Relaxed structures: PtSi on Si(001), with segregated Al

The contact is strained to fit the semiconductor's face, in one or more orientations, and the learned potential PET-MAD chose the terminations. DFT then relaxed each cell, with the semiconductor's middle held.

A periodic cell with two interfaces (Al2Pt32Si102), relaxed in r2SCAN:
136
Lattice="7.6929 0 0 0 7.6929 0 1.9557 -2.7387 41.5482" pbc="T T T"
Si 3.846 1.923 0.68
Si 7.693 1.923 0.68
Si 3.846 5.77 0.68
Si 7.693 5.77 0.68
Si 1.923 1.923 2.04
Si 5.77 1.923 2.04
Si 1.923 5.77 2.04
Si 5.77 5.77 2.04
Si 1.923 0 3.4
Si 5.77 0 3.4
Si 1.923 3.846 3.4
Si 5.77 3.846 3.4
Si 3.846 0 4.76
Si 7.693 0 4.76
Si 3.846 3.846 4.76
Si 7.693 3.846 4.76
Si 3.885 1.926 6.103
Si 7.656 1.926 6.106
Si 3.847 5.761 6.139
Si 7.695 5.76 6.152
Si 1.926 1.918 7.365
Si 5.768 1.921 7.535
Si 5.761 5.747 7.529
Si 1.935 5.751 7.521
Si 1.94 0.074 8.77
Si 1.936 3.74 8.808
Si 5.76 -0.017 8.894
Si 5.755 3.837 8.946
Si 3.8 0.047 10.214
Si 7.747 0.033 10.163
Si 7.75 3.765 10.229
Si 3.787 3.723 10.285
Si 0.692 5.784 11.315
Si 3.161 5.77 11.316
Si 7.711 1.868 11.666
Si 3.809 1.845 11.805
Pt 1.825 1.744 13.323
Pt 5.845 1.753 13.278
Si 1.944 -0.611 13.528
Si 5.815 -0.592 13.543
Pt 7.711 5.625 13.594
Pt 3.907 5.666 13.578
Si 1.96 4.079 14.051
Si 5.743 4.054 14.124
Al 3.863 2.023 14.88
Si 7.705 2.042 14.991
Si 3.947 -0.956 15.729
Si 7.736 -1.021 15.756
Pt 2.026 0.468 15.914
Pt 5.917 0.521 15.939
Pt 3.661 4.309 15.928
Pt 7.45 4.269 15.94
Pt 3.957 2.071 17.503
Pt 7.824 2.075 17.508
Pt 1.635 5.908 17.543
Pt 5.503 5.934 17.538
Si 1.985 3.559 17.576
Si 5.785 3.566 17.591
Si 1.786 0.493 18.365
Si 5.627 0.506 18.377
Si 3.697 6.137 19.082
Si 7.541 6.145 19.094
Si 3.939 3.062 19.769
Si 7.797 3.071 19.762
Pt 3.543 0.706 19.962
Pt 7.384 0.72 19.964
Pt 2.099 4.526 19.991
Pt 5.946 4.521 19.988
Pt 4.026 6.118 21.54
Pt 7.868 6.123 21.545
Pt 1.627 2.233 21.563
Pt 5.463 2.24 21.567
Si 2.028 -0.122 21.775
Si 5.867 -0.113 21.769
Si 1.772 4.5 22.442
Si 5.617 4.503 22.452
Si 7.56 2.444 23.154
Si 3.718 2.461 23.17
Si 3.911 -0.608 23.973
Si 7.705 -0.616 23.958
Pt 2.06 0.884 24.02
Pt 5.885 0.888 24.028
Pt 3.56 4.737 23.986
Pt 7.429 4.706 23.99
Pt 1.683 -1.307 25.586
Pt 5.599 -1.349 25.596
Pt 7.856 2.431 25.59
Pt 3.965 2.481 25.615
Si 5.886 3.911 25.814
Si 1.981 3.978 25.784
Si 1.952 0.91 26.547
Al 5.811 0.928 26.66
Si 3.931 -1.12 27.524
Si 7.71 -1.097 27.465
Pt 1.978 5.041 27.934
Si 3.896 3.572 27.979
Si 7.766 3.567 27.983
Pt 5.851 4.999 27.951
Pt 3.772 1.223 28.216
Pt 7.8 1.224 28.262
Si 5.76 1.16 29.741
Si 1.97 1.143 29.883
Si 2.643 4.942 30.22
Si 5.116 4.956 30.22
Si 2.008 -0.747 31.328
Si 5.742 -0.706 31.273
Si 5.752 2.978 31.32
Si 2.008 2.995 31.374
Si 7.709 -0.81 32.609
Si 7.712 3.04 32.645
Si 3.889 -0.713 32.744
Si 3.894 2.951 32.77
Si 7.723 1.107 34.013
Si 3.89 4.967 34.026
Si 7.716 4.969 34.017
Si 3.88 1.111 34.182
Si 1.918 1.106 35.442
Si 5.839 1.105 35.444
Si 1.957 4.961 35.395
Si 5.802 4.96 35.408
Si 1.956 -0.816 36.789
Si 5.802 -0.816 36.789
Si 1.956 3.031 36.789
Si 5.802 3.031 36.789
Si 3.879 -0.816 38.148
Si 7.725 -0.816 38.148
Si 3.879 3.031 38.148
Si 7.725 3.031 38.148
Si 3.879 1.108 39.508
Si 7.725 1.108 39.508
Si 3.879 4.954 39.508
Si 7.725 4.954 39.508
Si 1.956 1.108 40.868
Si 5.802 1.108 40.868
Si 1.956 4.954 40.868
Si 5.802 4.954 40.868

A periodic cell with two interfaces (Al2Pt23Si96), relaxed in r2SCAN:
121
Lattice="3.8464 3.8464 0 -7.6929 7.6929 0 0.6002 -1.7241 37.3935" pbc="T T T"
Si 0 1.923 0.68
Si -3.846 5.77 0.68
Si 0 5.77 0.68
Si -3.846 9.616 0.68
Si -1.923 1.923 2.04
Si 1.923 1.923 2.04
Si -5.77 5.77 2.04
Si -1.923 5.77 2.04
Si -1.923 3.846 3.4
Si 1.923 3.846 3.4
Si -5.77 7.693 3.4
Si -1.923 7.693 3.4
Si 0 0 4.76
Si -3.846 3.846 4.76
Si 0 3.846 4.76
Si -3.846 7.693 4.76
Si 0.036 1.922 6.095
Si -3.854 5.762 6.15
Si -0.06 5.79 6.108
Si -3.802 9.606 6.13
Si -1.937 2.018 7.351
Si 1.968 1.839 7.459
Si -5.752 5.728 7.565
Si -1.954 5.795 7.553
Si 1.917 3.905 8.55
Si -1.949 3.837 8.864
Si -5.678 7.64 8.944
Si -1.977 7.675 9.02
Si -0.102 0.103 9.939
Si 0.118 3.857 9.989
Si -3.843 3.687 10.305
Si -3.842 7.727 10.543
Si 0.236 1.967 11.25
Si -4.208 9.868 11.371
Si 0.077 5.538 11.579
Si -3.555 4.82 12.338
Si -1.568 1.879 12.688
Si -6.337 6.896 12.682
Pt -3.913 7.067 13.013
Pt 1.771 1.619 13.067
Pt -1.313 4.487 13.246
Pt 3.289 3.961 14.018
Pt 0.464 6.633 13.973
Pt -1.711 8.799 13.951
Al 0.832 3.77 14.378
Si -1.931 6.464 14.507
Si -4.095 9.071 14.56
Si 0.846 1.224 15.504
Si -1.79 3.76 15.543
Si -4.411 6.308 15.503
Pt 1.902 5.231 16.249
Pt -3.127 10.32 16.335
Pt -0.59 7.654 16.359
Pt 0.213 3.095 16.908
Pt -2.46 5.686 16.868
Pt -4.899 8.215 16.896
Si 2.595 3.243 17.566
Si 0.028 5.672 17.614
Si -2.51 8.292 17.603
Si -1.138 2.038 18.536
Si -3.685 4.481 18.624
Si -6.271 7.131 18.644
Pt -3.697 6.936 19.235
Pt 1.529 1.869 19.27
Pt -1.105 4.44 19.309
Pt -0.621 0.185 19.856
Pt -3.03 2.519 19.916
Pt -1.903 8.96 19.902
Si 0.914 3.976 20.706
Si -1.775 6.359 20.661
Si -4.342 8.902 20.659
Si -4.427 6.119 21.567
Si 0.842 1.244 21.692
Al -1.923 3.77 21.895
Pt -7.172 6.59 22.108
Pt -4.35 3.706 22.202
Pt 0.269 3.318 22.89
Pt -4.797 8.021 22.988
Pt -2.651 5.994 23.185
Si 2.608 3.779 23.371
Si -2.404 8.437 23.42
Si -0.401 5.521 23.699
Si -1.087 1.999 24.409
Si 2.455 1.916 24.743
Si -5.404 6.335 24.706
Si -3.288 5.958 25.58
Si 0.748 5.95 25.687
Si 0.565 2.024 26.032
Si -3.372 9.946 26.093
Si -3.229 4.066 27.022
Si -3.211 7.83 27.112
Si 0.63 4.076 27.163
Si 0.528 0.227 27.484
Si -1.339 4.076 28.47
Si -1.284 7.888 28.47
Si -5.101 7.873 28.586
Si 2.423 4.065 28.696
Si -1.362 2.191 29.932
Si -5.15 5.935 29.901
Si -1.324 5.979 29.866
Si 2.516 2.098 29.964
Si 0.575 2.117 31.283
Si -3.233 5.966 31.262
Si 0.571 5.984 31.278
Si -3.229 9.814 31.276
Si 0.6 0.199 32.634
Si -3.246 4.046 32.634
Si 0.6 4.046 32.634
Si -3.246 7.892 32.634
Si -1.323 4.046 33.994
Si 2.523 4.046 33.994
Si -5.169 7.892 33.994
Si -1.323 7.892 33.994
Si -1.323 2.122 35.354
Si 2.523 2.122 35.354
Si -5.17 5.969 35.354
Si -1.323 5.969 35.354
Si 0.6 2.122 36.714
Si -3.246 5.969 36.714
Si 0.6 5.969 36.714
Si -3.246 9.815 36.714

A periodic cell with two interfaces (Al2Pt40Si136), relaxed in r2SCAN:
178
Lattice="7.6929 0 0 0 11.5393 0 -1.2789 -2.951 36.6126" pbc="T T T"
Si 0 1.923 0.68
Si 3.846 1.923 0.68
Si 0 5.77 0.68
Si 3.846 5.77 0.68
Si 0 9.616 0.68
Si 3.846 9.616 0.68
Si 1.923 1.923 2.04
Si 5.77 1.923 2.04
Si 1.923 5.77 2.04
Si 5.77 5.77 2.04
Si 1.923 9.616 2.04
Si 5.77 9.616 2.04
Si 1.923 0 3.4
Si 5.77 0 3.4
Si 1.923 3.846 3.4
Si 5.77 3.846 3.4
Si 1.923 7.693 3.4
Si 5.77 7.693 3.4
Si 0 0 4.76
Si 3.846 0 4.76
Si 0 3.846 4.76
Si 3.846 3.846 4.76
Si 0 7.693 4.76
Si 3.846 7.693 4.76
Si -0.004 1.923 6.056
Si 3.853 1.921 6.055
Si -0.064 5.768 6.171
Si 3.784 5.769 6.169
Si 0.038 9.618 6.16
Si 3.88 9.62 6.161
Si 1.925 1.894 7.353
Si 5.768 1.914 7.377
Si 5.817 9.618 7.549
Si 1.841 5.797 7.571
Si 5.683 5.801 7.577
Si 1.97 9.604 7.558
Si 2.047 0.068 8.835
Si 5.905 0.076 8.838
Si 1.738 3.751 8.775
Si 5.58 3.772 8.824
Si 1.891 7.71 9.003
Si 5.742 7.728 8.987
Si -0.25 3.049 10.042
Si 3.556 3.008 10.042
Si 0.164 0.638 10.107
Si 4.006 0.607 10.098
Si -0.044 7.846 10.422
Si 3.821 7.838 10.421
Si 0.726 10.028 11.457
Si 4.552 10.022 11.467
Si 0.82 4.41 11.691
Si 4.661 4.401 11.668
Pt 2.7 3.105 12.402
Pt 6.524 3.088 12.415
Pt 0.575 6.638 12.441
Pt 4.61 6.639 12.393
Pt 2.615 8.81 12.406
Pt 6.465 8.881 12.413
Pt 0.587 0.742 12.508
Pt 4.421 0.737 12.502
Si 2.549 -0.464 13.33
Si 6.395 -0.427 13.342
Si 6.492 5.371 13.367
Al 2.667 5.514 13.358
Si 0.978 2.483 14.17
Si 4.788 2.477 14.17
Si 0.89 8.259 14.233
Si 4.753 8.262 14.232
Pt 2.966 3.708 15.175
Pt 6.821 3.72 15.169
Pt 4.833 5.967 15.222
Pt 2.906 9.512 15.187
Pt 6.754 9.528 15.197
Pt 1.009 0.22 15.292
Pt 4.85 0.228 15.294
Pt 0.949 5.991 15.266
Si 2.805 7.22 16.144
Si 2.833 1.475 16.169
Si 6.691 1.476 16.158
Si 6.644 7.241 16.174
Si 0.637 4.335 17.037
Si 4.475 4.329 17.031
Si 0.651 10.118 17.034
Si 4.488 10.126 17.034
Pt 2.486 8.865 17.904
Pt 6.33 8.875 17.907
Pt 0.563 0.852 18.036
Pt 4.409 0.862 18.039
Pt 2.445 3.091 17.959
Pt 6.288 3.083 17.955
Pt 0.578 6.617 18.035
Pt 4.409 6.608 17.962
Si 2.59 -0.377 18.989
Si 6.434 -0.372 18.999
Si 2.609 5.338 18.974
Si 6.47 5.319 18.959
Si 0.921 8.216 19.84
Si 4.766 8.205 19.797
Si 0.892 2.447 19.872
Si 4.759 2.487 19.881
Pt 2.919 9.443 20.587
Pt 6.731 9.432 20.594
Pt 2.88 3.67 20.749
Pt 4.816 5.906 20.676
Pt 0.902 0.16 20.772
Pt 4.753 0.193 20.759
Pt 6.752 3.696 20.785
Pt 0.96 5.916 20.791
Si 2.875 7.129 21.645
Si 6.622 7.124 21.683
Si 2.72 1.446 21.802
Si 6.592 1.449 21.794
Si 4.489 -1.339 22.716
Al 4.552 4.193 22.724
Si 0.648 -1.417 22.775
Si 0.68 4.38 22.761
Pt 2.599 8.811 23.236
Pt 6.357 8.823 23.239
Pt 0.632 0.805 23.514
Pt 4.47 0.883 23.524
Pt 4.484 6.536 23.494
Pt 0.605 6.613 23.606
Pt 6.553 3.146 23.719
Pt 2.49 3.157 23.692
Si 6.381 5.425 24.522
Si 2.603 5.454 24.497
Si 2.555 0.761 24.968
Si 6.419 0.766 24.974
Si -0.609 8.497 25.431
Si 1.792 8.48 25.4
Si 2.562 2.809 26.155
Si 6.443 2.807 26.174
Si 2.508 -1.043 26.463
Si 6.456 -1.023 26.488
Si 2.536 6.585 26.542
Si 6.418 6.577 26.561
Si 4.496 2.891 27.545
Si 0.659 2.884 27.589
Si 4.479 -1.049 27.757
Si 4.475 6.662 27.839
Si 0.643 -0.95 27.872
Si 0.639 6.558 27.9
Si 4.488 0.959 29.019
Si 0.65 1.014 29.113
Si 4.488 4.697 29.102
Si 0.644 8.581 29.141
Si 0.647 4.647 29.178
Si 4.489 8.6 29.162
Si 2.588 0.926 30.458
Si 6.396 0.925 30.453
Si 2.584 4.715 30.496
Si 6.397 4.716 30.493
Si 2.561 8.59 30.504
Si 6.42 8.59 30.503
Si 2.567 -1.028 31.853
Si 6.414 -1.028 31.853
Si 2.567 2.819 31.853
Si 6.414 2.819 31.853
Si 2.567 6.665 31.853
Si 6.414 6.665 31.853
Si 0.644 -1.028 33.213
Si 4.491 -1.028 33.213
Si 0.644 2.819 33.213
Si 4.491 2.819 33.213
Si 0.644 6.665 33.213
Si 4.491 6.665 33.213
Si 0.644 0.895 34.573
Si 4.491 0.895 34.573
Si 0.644 4.742 34.573
Si 4.491 4.742 34.573
Si 0.644 8.588 34.573
Si 4.491 8.588 34.573
Si 2.567 0.895 35.933
Si 6.414 0.895 35.933
Si 2.567 4.742 35.933
Si 6.414 4.742 35.933
Si 2.567 8.588 35.933
Si 6.414 8.588 35.933
